Relaxed surfaces of Pd2TlIn2 (P-3m1)

Miller indices refer to the conventional cell with roughly a = 4.7 Å, c = 5.5 Å. A slab's termination, or an adsorbate's site, needn't be the most stable one. Unless it was free, the lattice is the bulk crystal's, which may come from another functional.

A (01-11) slab (6 In, 6 Pd and 3 Tl atoms), relaxed in RPBE:
15
Lattice="4.7818 0 0 -2.3909 7.0215 0 0 0 23.1814" pbc="T T F"
In 2.391 3.969 7.461
Tl 0 0.178 7.808
Pd 0 5.515 7.867
Pd 2.391 1.487 8.826
In 0 3.171 9.345
In 0 6.244 10.551
Pd 0 0.868 10.967
Tl 2.391 2.442 11.591
Pd 0 4.017 12.215
In 2.391 5.662 12.631
In 0 1.714 13.837
Pd 2.391 3.398 14.355
Pd 2.391 6.391 15.315
Tl 0 4.707 15.373
In 2.391 0.916 15.72

A (01-11) slab with H added as an adsorbate (1 H, 12 In, 12 Pd and 6 Tl atoms), relaxed in RPBE with the first 18 atoms held:
31
Lattice="2.3909 7.0215 0 -9.5636 0 0 0 0 23.1814" pbc="T T F"
In -7.173 3.969 6.211
In -2.391 3.969 6.211
Tl -4.782 0.178 6.558
Tl 0 0.178 6.558
Pd -4.782 5.515 6.617
Pd 0 5.515 6.617
Pd -7.173 1.487 7.576
Pd -2.391 1.487 7.576
In -4.782 3.171 8.095
In 0 3.171 8.095
In -4.782 6.244 9.301
In 0 6.244 9.301
Pd -4.782 0.868 9.717
Pd 0 0.868 9.717
Tl -7.173 2.442 10.341
Tl -2.391 2.442 10.341
Pd -4.782 4.017 10.965
Pd 0 4.017 10.965
In -7.192 5.649 11.355
In -2.371 5.649 11.355
In 0.033 1.696 12.535
In -4.773 1.702 12.55
Pd -7.118 3.379 13.104
Pd -2.365 3.448 13.191
Tl -4.785 4.822 13.961
Pd -2.345 6.418 14.036
Pd -7.16 6.437 14.051
Tl 0.084 4.651 14.167
In -2.374 0.836 14.475
In -7.14 0.979 14.531
H -2.391 2.92 14.772

A (01-11) slab with H added as an adsorbate (1 H, 12 In, 12 Pd and 6 Tl atoms), relaxed in RPBE with the first 18 atoms held:
31
Lattice="2.3909 7.0215 0 -9.5636 0 0 0 0 23.1814" pbc="T T F"
In -7.173 3.969 6.211
In -2.391 3.969 6.211
Tl -4.782 0.178 6.558
Tl 0 0.178 6.558
Pd -4.782 5.515 6.617
Pd 0 5.515 6.617
Pd -7.173 1.487 7.576
Pd -2.391 1.487 7.576
In -4.782 3.171 8.095
In 0 3.171 8.095
In -4.782 6.244 9.301
In 0 6.244 9.301
Pd -4.782 0.868 9.717
Pd 0 0.868 9.717
Tl -7.173 2.442 10.341
Tl -2.391 2.442 10.341
Pd -4.782 4.017 10.965
Pd 0 4.017 10.965
In -7.164 5.64 11.333
In -2.41 5.652 11.36
In -4.784 1.71 12.552
In 0.025 1.654 12.569
Pd -2.36 3.299 13.071
Pd -7.162 3.412 13.156
Tl -0.106 4.709 14.04
Pd -7.14 6.264 14.058
Pd -2.365 6.462 14.064
Tl -4.605 4.67 14.164
In -7.179 0.902 14.461
In -2.339 0.887 14.486
H -7.137 4.519 14.528

A (01-11) slab with H added as an adsorbate (1 H, 12 In, 12 Pd and 6 Tl atoms), relaxed in RPBE with the first 18 atoms held:
31
Lattice="2.3909 7.0215 0 -9.5636 0 0 0 0 23.1814" pbc="T T F"
In -7.173 3.969 6.211
In -2.391 3.969 6.211
Tl -4.782 0.178 6.558
Tl 0 0.178 6.558
Pd -4.782 5.515 6.617
Pd 0 5.515 6.617
Pd -7.173 1.487 7.576
Pd -2.391 1.487 7.576
In -4.782 3.171 8.095
In 0 3.171 8.095
In -4.782 6.244 9.301
In 0 6.244 9.301
Pd -4.782 0.868 9.717
Pd 0 0.868 9.717
Tl -7.173 2.442 10.341
Tl -2.391 2.442 10.341
Pd -4.782 4.017 10.965
Pd 0 4.017 10.965
In -7.164 5.649 11.373
In -2.415 5.678 11.421
In -4.735 1.714 12.563
In -0.009 1.701 12.554
Pd -7.121 3.373 13.101
Pd -2.368 3.424 13.14
Tl -4.764 4.709 14.147
Tl 0.042 4.73 14.075
Pd -7.177 6.411 14.059
Pd -2.362 6.443 14.207
In -7.165 0.921 14.425
In -2.321 1.038 14.595
H -4.102 0.326 15.482

A (11-20) slab (8 In, 8 Pd and 4 Tl atoms), relaxed in RPBE:
20
Lattice="5.6703 0 0 0 8.2824 0 0 0 21.5727" pbc="T T F"
Tl 0 4.141 6.698
In 3.711 1.285 7.238
In 1.959 6.997 7.238
Pd 0.872 1.369 7.38
Pd 4.798 6.913 7.38
In 1.996 2.79 9.526
Pd 4.788 2.813 9.488
Pd 0.882 5.469 9.488
In 3.674 5.492 9.526
Tl 0 0 9.722
Tl 0 4.141 11.851
In 3.674 1.351 12.047
In 1.996 6.931 12.047
Pd 0.882 1.328 12.085
Pd 4.788 6.954 12.085
Pd 4.798 2.772 14.193
Pd 0.872 5.51 14.193
In 1.959 2.856 14.335
In 3.711 5.426 14.335
Tl 0 0 14.875

A (11-20) slab with H added as an adsorbate (1 H, 8 In, 8 Pd and 4 Tl atoms), relaxed in RPBE with the first 10 atoms held:
21
Lattice="5.6703 0 0 0 8.2824 0 0 0 21.5727" pbc="T T F"
Tl 0 4.141 5.448
In 3.711 1.285 5.988
In 1.959 6.997 5.988
Pd 0.872 1.369 6.13
Pd 4.798 6.913 6.13
Pd 4.788 2.813 8.238
Pd 0.882 5.469 8.238
In 1.996 2.79 8.276
In 3.674 5.492 8.276
Tl 0 0 8.472
Tl 0.004 4.138 10.581
In 3.708 1.342 10.798
Pd 0.896 1.364 10.837
In 1.964 6.941 10.804
Pd 4.774 6.915 10.836
Pd 4.912 2.848 13.028
Pd 0.757 5.425 13.025
In 2.068 2.757 13.083
In 3.602 5.493 13.068
Tl 5.668 8.275 13.596
H 0.025 4.123 14.023

A (11-20) slab with H added as an adsorbate (1 H, 8 In, 8 Pd and 4 Tl atoms), relaxed in RPBE with the first 10 atoms held:
21
Lattice="5.6703 0 0 0 8.2824 0 0 0 21.5727" pbc="T T F"
Tl 0 4.141 5.448
In 3.711 1.285 5.988
In 1.959 6.997 5.988
Pd 0.872 1.369 6.13
Pd 4.798 6.913 6.13
Pd 4.788 2.813 8.238
Pd 0.882 5.469 8.238
In 1.996 2.79 8.276
In 3.674 5.492 8.276
Tl 0 0 8.472
Tl 0.079 4.145 10.604
In 3.654 1.382 10.743
In 2.007 6.954 10.775
Pd 0.85 1.307 10.869
Pd 4.791 6.925 10.862
Pd 4.764 2.804 12.916
Pd 0.885 5.613 13.008
In 1.939 2.813 13.088
In 3.743 5.404 13.103
Tl 5.462 0.052 13.66
H 2.016 6.05 14.16
